Relaxed structures from a DFT study of cyclo[C(CHCH3)CCHCHCH] adsorbed on Ru(10-15)

They can include metastable forms and reference structures, such as a clean host or a free molecule. Learned potentials proposed many of the starting structures, and made any amorphous part.

A slab (C7H7Ru80), relaxed in rev-vdW-DF2 with the first 40 atoms held:
94
Lattice="12.5651 0 0 -1.1695 10.7792 0 0 0 25" pbc="T T F"
Ru 6.883 0.747 6
Ru 6.591 3.442 6
Ru 6.299 6.136 6
Ru 6.006 8.831 6
Ru 0.308 0.034 6.134
Ru 0.016 2.728 6.134
Ru -0.276 5.423 6.134
Ru -0.569 8.118 6.134
Ru 4.544 1.856 6.803
Ru 4.252 4.551 6.803
Ru 3.96 7.246 6.803
Ru 3.667 9.941 6.803
Ru 10.535 1.143 6.937
Ru 10.242 3.838 6.937
Ru 9.95 6.533 6.937
Ru 9.657 9.227 6.937
Ru 2.498 0.271 7.607
Ru 2.205 2.966 7.607
Ru 1.913 5.661 7.607
Ru 1.621 8.355 7.607
Ru 8.196 2.252 7.741
Ru 7.903 4.947 7.741
Ru 7.611 7.642 7.741
Ru 7.318 10.337 7.741
Ru 0.159 1.381 8.411
Ru -0.134 4.075 8.411
Ru -0.426 6.77 8.411
Ru -0.718 9.465 8.411
Ru 6.149 0.667 8.544
Ru 5.857 3.362 8.544
Ru 5.564 6.057 8.544
Ru 5.272 8.752 8.544
Ru 10.385 2.49 9.214
Ru 10.092 5.185 9.214
Ru 9.8 7.88 9.214
Ru 9.508 10.574 9.214
Ru 3.81 1.777 9.348
Ru 3.518 4.471 9.348
Ru 3.225 7.166 9.348
Ru 2.933 9.861 9.348
Ru 8.353 0.902 10.021
Ru 8.049 3.599 10.006
Ru 7.762 6.301 10.018
Ru 7.457 8.989 10.014
Ru 1.766 0.188 10.11
Ru 1.479 2.884 10.11
Ru 1.185 5.579 10.111
Ru 0.891 8.272 10.108
Ru 6.006 2.017 10.794
Ru 5.697 4.702 10.786
Ru 5.402 7.398 10.786
Ru 5.103 10.116 10.781
Ru 11.964 1.293 10.941
Ru 11.681 3.987 10.93
Ru 11.107 9.388 10.94
Ru 11.387 6.687 10.95
Ru 3.923 0.433 11.642
Ru 3.639 3.134 11.648
Ru 3.352 5.812 11.634
Ru 3.056 8.502 11.65
Ru 9.624 2.42 11.734
Ru 9.353 5.083 11.713
Ru 9.043 7.782 11.787
Ru 8.758 10.503 11.752
Ru 1.587 1.528 12.325
Ru 1.281 4.219 12.32
Ru 1.011 6.917 12.329
Ru 0.736 9.616 12.328
Ru 7.524 0.857 12.471
Ru 7.251 3.508 12.468
Ru 7.009 6.207 12.499
Ru 6.598 8.931 12.526
Ru 11.91 2.671 13.086
Ru 11.623 5.305 13.09
Ru 11.409 8.039 13.11
Ru 11.102 10.726 13.13
Ru 5.305 1.952 13.227
Ru 5.012 4.63 13.233
Ru 4.703 7.334 13.243
Ru 4.412 10.037 13.228
C 8.264 9.066 13.651
C 8.899 7.821 14.09
C 9.06 10.197 14.174
C 8.103 6.577 14.335
H 9.755 0.344 14.504
H 8.794 5.728 14.491
C 10.139 8.173 14.804
C 10.217 9.633 14.863
H 6.411 7.495 15.388
C 7.163 6.698 15.536
H 10.539 7.54 15.604
H 6.632 5.75 15.717
H 10.73 10.146 15.684
H 7.726 6.951 16.456

A slab (C7H7Ru80), relaxed in rev-vdW-DF2 with the first 40 atoms held:
94
Lattice="12.5651 0 0 -1.1695 10.7792 0 0 0 25" pbc="T T F"
Ru 6.883 0.747 6
Ru 6.591 3.442 6
Ru 6.299 6.136 6
Ru 6.006 8.831 6
Ru 0.308 0.034 6.134
Ru 0.016 2.728 6.134
Ru -0.276 5.423 6.134
Ru -0.569 8.118 6.134
Ru 4.544 1.856 6.803
Ru 4.252 4.551 6.803
Ru 3.96 7.246 6.803
Ru 3.667 9.941 6.803
Ru 10.535 1.143 6.937
Ru 10.242 3.838 6.937
Ru 9.95 6.533 6.937
Ru 9.657 9.227 6.937
Ru 2.498 0.271 7.607
Ru 2.205 2.966 7.607
Ru 1.913 5.661 7.607
Ru 1.621 8.355 7.607
Ru 8.196 2.252 7.741
Ru 7.903 4.947 7.741
Ru 7.611 7.642 7.741
Ru 7.318 10.337 7.741
Ru 0.159 1.381 8.411
Ru -0.134 4.075 8.411
Ru -0.426 6.77 8.411
Ru -0.718 9.465 8.411
Ru 6.149 0.667 8.544
Ru 5.857 3.362 8.544
Ru 5.564 6.057 8.544
Ru 5.272 8.752 8.544
Ru 10.385 2.49 9.214
Ru 10.092 5.185 9.214
Ru 9.8 7.88 9.214
Ru 9.508 10.574 9.214
Ru 3.81 1.777 9.348
Ru 3.518 4.471 9.348
Ru 3.225 7.166 9.348
Ru 2.933 9.861 9.348
Ru 8.335 0.915 10.021
Ru 8.053 3.596 10.003
Ru 7.755 6.295 10.003
Ru 7.462 8.99 10.007
Ru 1.764 0.189 10.119
Ru 1.477 2.881 10.115
Ru 1.181 5.577 10.113
Ru 0.897 8.276 10.12
Ru 6.006 2.002 10.81
Ru 5.695 4.719 10.802
Ru 5.42 7.399 10.8
Ru 5.107 10.095 10.788
Ru 11.986 1.304 10.948
Ru 11.681 4.002 10.93
Ru 11.387 6.682 10.942
Ru 11.094 9.388 10.956
Ru 3.935 0.418 11.643
Ru 3.641 3.122 11.649
Ru 3.346 5.813 11.642
Ru 3.056 8.512 11.648
Ru 9.347 5.133 11.691
Ru 9.038 7.792 11.729
Ru 8.767 10.467 11.68
Ru 9.616 2.427 11.802
Ru 1.587 1.536 12.34
Ru 1.282 4.207 12.337
Ru 0.985 6.915 12.328
Ru 0.689 9.608 12.338
Ru 7.254 3.548 12.494
Ru 6.962 6.23 12.473
Ru 6.673 8.894 12.466
Ru 7.599 0.793 12.586
Ru 11.961 2.668 13.144
Ru 11.605 5.361 13.111
Ru 11.313 8.009 13.089
Ru 11.004 10.703 13.133
Ru 5.292 1.934 13.236
Ru 5.008 4.639 13.237
Ru 4.734 7.33 13.233
Ru 4.447 10.034 13.234
C 9.191 1.493 13.755
C 9.114 2.949 13.882
H 8.137 3.442 14.23
C 10.418 1.081 14.505
C 10.324 3.453 14.587
H 8.89 9.761 14.636
C 9.665 10.517 14.814
C 11.04 2.287 15.046
H 10.324 4.401 15.139
H 11.758 2.288 15.867
H 0.089 0.052 16
C 10.54 10.263 16.027
H 10.799 9.198 16.098
H 10.011 10.549 16.955

A slab (C7H7Ru80), relaxed in rev-vdW-DF2 with the first 40 atoms held:
94
Lattice="12.5651 0 0 -1.1695 10.7792 0 0 0 25" pbc="T T F"
Ru 6.883 0.747 6
Ru 6.591 3.442 6
Ru 6.299 6.136 6
Ru 6.006 8.831 6
Ru 0.308 0.034 6.134
Ru 0.016 2.728 6.134
Ru -0.276 5.423 6.134
Ru -0.569 8.118 6.134
Ru 4.544 1.856 6.803
Ru 4.252 4.551 6.803
Ru 3.96 7.246 6.803
Ru 3.667 9.941 6.803
Ru 10.535 1.143 6.937
Ru 10.242 3.838 6.937
Ru 9.95 6.533 6.937
Ru 9.657 9.227 6.937
Ru 2.498 0.271 7.607
Ru 2.205 2.966 7.607
Ru 1.913 5.661 7.607
Ru 1.621 8.355 7.607
Ru 8.196 2.252 7.741
Ru 7.903 4.947 7.741
Ru 7.611 7.642 7.741
Ru 7.318 10.337 7.741
Ru 0.159 1.381 8.411
Ru -0.134 4.075 8.411
Ru -0.426 6.77 8.411
Ru -0.718 9.465 8.411
Ru 6.149 0.667 8.544
Ru 5.857 3.362 8.544
Ru 5.564 6.057 8.544
Ru 5.272 8.752 8.544
Ru 10.385 2.49 9.214
Ru 10.092 5.185 9.214
Ru 9.8 7.88 9.214
Ru 9.508 10.574 9.214
Ru 3.81 1.777 9.348
Ru 3.518 4.471 9.348
Ru 3.225 7.166 9.348
Ru 2.933 9.861 9.348
Ru 8.335 0.906 10.014
Ru 8.052 3.594 10.02
Ru 7.756 6.297 10.004
Ru 7.475 8.996 10.02
Ru 1.767 0.194 10.11
Ru 1.475 2.89 10.108
Ru 1.185 5.582 10.11
Ru 0.894 8.278 10.108
Ru 5.989 2.022 10.786
Ru 5.697 4.713 10.784
Ru 5.421 7.403 10.797
Ru 5.108 10.082 10.783
Ru 11.987 1.296 10.94
Ru 11.387 6.691 10.934
Ru 11.086 9.388 10.938
Ru 11.68 3.995 10.955
Ru 3.932 0.423 11.641
Ru 3.642 3.128 11.638
Ru 3.347 5.814 11.643
Ru 3.051 8.505 11.64
Ru 9.348 5.126 11.697
Ru 9.043 7.787 11.732
Ru 9.63 2.428 11.788
Ru 8.76 10.485 11.757
Ru 1.613 1.545 12.327
Ru 1.304 4.237 12.33
Ru 0.989 6.934 12.319
Ru 0.708 9.622 12.324
Ru 7.477 0.781 12.533
Ru 7.31 3.539 12.515
Ru 6.955 6.216 12.468
Ru 6.655 8.867 12.47
Ru 11.996 2.673 13.112
Ru 11.621 5.394 13.103
Ru 11.332 8.035 13.084
Ru 11.101 10.766 13.127
Ru 5.284 1.932 13.235
Ru 5.011 4.636 13.23
Ru 4.724 7.317 13.231
Ru 4.415 10.008 13.231
C 9.136 0.999 13.654
C 9.493 2.339 14.132
C 10.15 0.051 14.165
C 8.451 3.365 14.374
H 9.743 5.124 14.529
H 8.708 9.826 14.489
C 10.795 2.25 14.81
C 11.172 0.834 14.853
H 7.622 2.892 14.938
C 8.921 4.612 15.091
H 8.116 5.355 15.192
H 11.077 2.939 15.614
H 11.777 0.434 15.675
H 9.31 4.381 16.1

A slab (C7H7Ru80), relaxed in rev-vdW-DF2 with the first 40 atoms held:
94
Lattice="12.5651 0 0 -1.1695 10.7792 0 0 0 25" pbc="T T F"
Ru 6.883 0.747 6
Ru 6.591 3.442 6
Ru 6.299 6.136 6
Ru 6.006 8.831 6
Ru 0.308 0.034 6.134
Ru 0.016 2.728 6.134
Ru -0.276 5.423 6.134
Ru -0.569 8.118 6.134
Ru 4.544 1.856 6.803
Ru 4.252 4.551 6.803
Ru 3.96 7.246 6.803
Ru 3.667 9.941 6.803
Ru 10.535 1.143 6.937
Ru 10.242 3.838 6.937
Ru 9.95 6.533 6.937
Ru 9.657 9.227 6.937
Ru 2.498 0.271 7.607
Ru 2.205 2.966 7.607
Ru 1.913 5.661 7.607
Ru 1.621 8.355 7.607
Ru 8.196 2.252 7.741
Ru 7.903 4.947 7.741
Ru 7.611 7.642 7.741
Ru 7.318 10.337 7.741
Ru 0.159 1.381 8.411
Ru -0.134 4.075 8.411
Ru -0.426 6.77 8.411
Ru -0.718 9.465 8.411
Ru 6.149 0.667 8.544
Ru 5.857 3.362 8.544
Ru 5.564 6.057 8.544
Ru 5.272 8.752 8.544
Ru 10.385 2.49 9.214
Ru 10.092 5.185 9.214
Ru 9.8 7.88 9.214
Ru 9.508 10.574 9.214
Ru 3.81 1.777 9.348
Ru 3.518 4.471 9.348
Ru 3.225 7.166 9.348
Ru 2.933 9.861 9.348
Ru 8.35 0.91 10.007
Ru 8.053 3.6 10.004
Ru 7.756 6.294 10.014
Ru 7.467 8.989 10.011
Ru 1.766 0.191 10.111
Ru 1.468 2.885 10.105
Ru 1.182 5.578 10.113
Ru 0.886 8.278 10.11
Ru 6.01 2.019 10.788
Ru 5.709 4.718 10.794
Ru 5.395 7.402 10.825
Ru 5.126 10.098 10.781
Ru 11.97 1.298 10.934
Ru 11.68 3.991 10.93
Ru 11.383 6.686 10.933
Ru 11.089 9.383 10.931
Ru 3.924 0.414 11.649
Ru 3.615 3.105 11.637
Ru 3.34 5.809 11.617
Ru 3.031 8.5 11.637
Ru 9.633 2.412 11.741
Ru 9.341 5.093 11.735
Ru 9.041 7.798 11.723
Ru 8.753 10.493 11.74
Ru 1.575 1.526 12.323
Ru 1.287 4.227 12.319
Ru 0.988 6.921 12.315
Ru 0.693 9.616 12.324
Ru 6.706 8.957 12.449
Ru 7.551 0.811 12.465
Ru 7.258 3.51 12.468
Ru 7.016 6.226 12.534
Ru 11.888 2.654 13.08
Ru 11.593 5.341 13.076
Ru 11.303 8.04 13.082
Ru 11.008 10.736 13.079
Ru 5.318 1.924 13.213
Ru 4.427 10.06 13.201
Ru 5.009 4.456 13.259
Ru 4.705 7.406 13.388
C 7.408 6.234 14.723
C 4.871 5.725 14.811
H 7.612 5.173 14.926
H 9.481 6.832 14.88
H 8.352 8.196 14.941
C 6.036 6.591 15.043
H 2.666 6.126 15.116
C 3.69 6.49 15.16
C 8.491 7.148 15.255
C 5.523 7.882 15.435
C 4.092 7.806 15.531
H 6.121 8.758 15.683
H 3.434 8.608 15.861
H 8.525 7.12 16.361
